Relaxed surfaces of HfTiRe (P4/nmm)

Miller indices refer to the conventional cell with roughly a = 3.2 Å, c = 10.2 Å. A slab's termination, or an adsorbate's site, needn't be the most stable one. Unless it was free, the lattice is the bulk crystal's, which may come from another functional.

A (001) slab (4 Hf, 4 Re and 4 Ti atoms, net moment 4.2 μB), relaxed in r2SCAN:
12
Lattice="3.2348 0 0 0 3.2348 0 0 0 33.0503" pbc="T T F"
Hf 2.426 2.426 7.552
Re 0.809 0.809 9.067
Ti 2.426 2.426 10.531
Ti 0.809 0.809 12.385
Re 2.426 2.426 13.785
Hf 0.809 0.809 15.403
Hf 2.426 2.426 17.648
Re 0.809 0.809 19.265
Ti 2.426 2.426 20.665
Ti 0.809 0.809 22.52
Re 2.426 2.426 23.984
Hf 0.809 0.809 25.498
